Relaxed crystal structures

MnTiO4 (P4/m), relaxed in r2SCAN+U:
{"group": "P4/m", "cell": {"a": 9.972, "c": 2.923}, "sites": [["Ti", "4j", 0.3549, 0.1622, 0], ["Mn", "4k", 0.1557, 0.3277, 0.5], ["O", "4j", 0.1559, 0.2065, 0], ["O", "4j", 0.547, 0.1662, 0], ["O", "4k", 0.3419, 0.2912, 0.5], ["O", "4k", 0.3394, 0.0347, 0.5]]}

KMnO2 (Cmcm), relaxed in r2SCAN+U:
{"group": "Cmcm", "cell": {"a": 4.019, "b": 12.287, "c": 5.575}, "sites": [["K", "4c", 0, 0.2868, 0.25], ["Mn", "4c", 0, 0.0031, 0.25], ["O", "8f", 0, 0.1033, -0.0048]]}

Rb2MnTeO6 (P-3m1), relaxed in r2SCAN+U:
{"group": "P-3m1", "cell": {"a": 6.161, "c": 5.136}, "sites": [["Rb", "2d", "1/3", "2/3", 0.8029], ["Mn", "1a", 0, 0, 0], ["Te", "1b", 0, 0, 0.5], ["O", "6i", 0.1363, -0.1363, 0.2493]]}

Rb2Ba2Mn3TeO12 (P-3m1), relaxed in r2SCAN+U:
{"group": "P-3m1", "cell": {"a": 5.863, "c": 9.961}, "sites": [["Rb", "2d", "1/3", "2/3", 0.8707], ["Ba", "2d", "1/3", "2/3", 0.3571], ["Te", "1a", 0, 0, 0], ["Mn", "2c", 0, 0, 0.2604], ["Mn", "1b", 0, 0, 0.5], ["O", "6i", 0.1445, -0.1445, 0.1275], ["O", "6i", -0.1432, 0.1432, 0.3771]]}

Cs2Ba2Mn3TeO12 (P-3m1), relaxed in r2SCAN+U:
{"group": "P-3m1", "cell": {"a": 6.013, "c": 9.989}, "sites": [["Cs", "2d", "1/3", "2/3", 0.8699], ["Ba", "2d", "1/3", "2/3", 0.3563], ["Te", "1a", 0, 0, 0], ["Mn", "2c", 0, 0, 0.2609], ["Mn", "1b", 0, 0, 0.5], ["O", "6i", 0.1406, -0.1406, 0.128], ["O", "6i", -0.1399, 0.1399, 0.3777]]}

Rb2Ba4Mn5TeO18 (P-3m1), relaxed in r2SCAN+U:
{"group": "P-3m1", "cell": {"a": 5.803, "c": 14.794}, "sites": [["Rb", "2d", "1/3", "2/3", 0.9132], ["Ba", "2d", "1/3", "2/3", 0.2418], ["Ba", "2d", "1/3", "2/3", 0.5816], ["Te", "1a", 0, 0, 0], ["Mn", "2c", 0, 0, 0.1754], ["Mn", "2c", 0, 0, 0.3376], ["Mn", "1b", 0, 0, 0.5], ["O", "6i", 0.1457, -0.1457, 0.086], ["O", "6i", -0.1447, 0.1447, 0.2541], ["O", "6i", 0.1465, -0.1465, 0.4183]]}

Rb2Ra2Mn3TeO12 (P-3m1), relaxed in r2SCAN+U:
{"group": "P-3m1", "cell": {"a": 5.954, "c": 9.981}, "sites": [["Rb", "2d", "1/3", "2/3", 0.8732], ["Ra", "2d", "1/3", "2/3", 0.3585], ["Te", "1a", 0, 0, 0], ["Mn", "2c", 0, 0, 0.2602], ["Mn", "1b", 0, 0, 0.5], ["O", "6i", 0.1425, -0.1425, 0.127], ["O", "6i", -0.1409, 0.1409, 0.3769]]}

Rb2Ba4Mn5TeO18 (R-3m), relaxed in r2SCAN+U:
{"group": "R-3m", "cell": {"a": 5.717, "c": 42.332}, "sites": [["Rb", "6c", 0, 0, 0.3029], ["Ba", "6c", 0, 0, 0.0834], ["Ba", "6c", 0, 0, 0.1932], ["Te", "3a", 0, 0, 0], ["Mn", "6c", 0, 0, 0.3836], ["Mn", "6c", 0, 0, 0.4425], ["Mn", "3b", 0, 0, 0.5], ["O", "18h", -0.1749, 0.1749, 0.3604], ["O", "18h", 0.1427, -0.1427, 0.4136], ["O", "18h", -0.1488, 0.1488, 0.4716]]}
